Relaxed point defects in CoAl2O4 (Fd-3m)

Each is one defect in a periodic cell, named by the atoms that it adds and removes. Nearby atoms may have rearranged, and its site needn't be the most stable one. Unless it was free, the lattice is the bulk crystal's, which may come from another functional.

One O vacancy (Al32Co16O63), relaxed in r2SCAN+U:
111
Lattice="-8.1074 8.1074 0 0 -8.1074 -8.1074 -8.1074 0 8.1074" pbc="T T T"
O -2.147 -6.199 -6.199
O -6.197 -2.149 -6.199
Al -8.1 -2.011 -6.089
Al -10.117 0.005 -6.089
O -4.172 -4.174 -5.963
O -8.199 -0.094 -5.968
Co -1.008 -5.073 -5.073
Co -5.071 -1.01 -5.073
O -4.172 -5.963 -4.174
O -5.961 -4.174 -4.174
O -8.236 -1.918 -4.179
O -10.023 -0.131 -4.179
Al -4.053 -4.056 -4.055
Al -2.027 -2.029 -4.055
Al -8.118 -0.013 -4.059
Al -6.11 1.995 -4.058
O -2.143 -3.937 -3.937
O -3.935 -2.146 -3.937
O -6.21 0.099 -3.925
O -8.006 1.895 -3.925
Co -7.097 -3.044 -3.044
Co -11.15 1.008 -3.044
O -10.27 -2.165 -2.165
O -6.204 1.901 -2.151
O -6.196 -6.199 -2.149
O -3.935 -3.937 -2.146
O -2.144 -2.146 -2.146
O -7.995 0.11 -2.145
Al -8.1 -6.089 -2.011
Al -2.027 -4.055 -2.029
Al -4.053 -2.029 -2.029
Al -14.195 0.005 -2.011
Al -6.086 -0.007 -2.023
Al -8.113 2.019 -2.023
O -8.236 -4.179 -1.918
O -5.963 -1.911 -1.911
O -12.285 -0.131 -1.918
O -4.174 -0.119 -1.91
O -10.016 2.142 -1.911
O -8.224 3.931 -1.91
Co -5.071 -5.073 -1.01
Co -9.135 -1.03 -1.029
Co -1.007 -1.01 -1.009
Co -5.074 3.031 -1.007
O -8.199 -5.969 -0.094
O -10.023 -4.179 -0.131
O -12.285 -1.918 -0.131
O -4.174 -1.911 -0.119
O -14.074 -0.094 -0.094
O -5.962 -0.12 -0.12
O -8.225 2.143 -0.12
O -10.016 3.931 -0.119
Al -10.116 -6.089 0.006
Al -8.118 -4.059 -0.013
Al -14.195 -2.011 0.006
Al -6.086 -2.023 -0.007
Al -12.164 -0.013 -0.013
Al -4.05 0 0
Al -10.128 2.019 -0.007
Al -8.105 4.055 0
O -6.21 -3.925 0.099
O -7.995 -2.145 0.11
O -10.25 0.11 0.11
O -2.146 0.117 0.117
O -12.03 1.895 0.099
O -3.932 1.906 0.118
O -6.199 4.174 0.118
O -7.988 5.959 0.117
Co -11.149 -3.044 1.008
Co -7.092 1.013 1.013
Co -11.156 5.057 1.011
Co -15.017 1.195 1.196
O -8.006 -3.925 1.895
O -6.204 -2.151 1.901
O -12.03 0.099 1.895
O -3.932 0.117 1.906
O -10.256 1.901 1.901
O -7.988 4.174 1.906
Al -6.11 -4.058 1.995
Al -8.113 -2.023 2.019
Al -10.128 -0.007 2.019
Al -12.163 1.995 1.996
Al -4.052 2.025 2.025
Al -6.081 4.053 2.025
O -10.016 -1.911 2.142
O -8.225 -0.12 2.143
O -5.961 2.144 2.144
O -12.326 3.887 2.112
O -10.013 6.199 2.132
Co -5.074 -1.007 3.032
Co -9.112 3.031 3.032
O -8.224 -1.911 3.931
O -10.016 -0.119 3.931
O -12.326 2.111 3.887
O -14.101 3.887 3.887
Al -12.182 4.03 4.031
Al -10.146 6.067 4.037
Al -8.105 0 4.056
Al -6.081 2.025 4.053
O -10.276 4.15 4.15
O -12.063 5.936 4.15
O -6.199 0.117 4.174
O -7.988 1.906 4.174
Co -11.156 1.011 5.057
Co -15.202 5.057 5.057
O -12.063 4.15 5.936
O -7.988 0.117 5.96
Al -10.146 4.036 6.067
Al -12.176 6.067 6.067
O -10.013 2.132 6.199
O -14.081 6.199 6.199
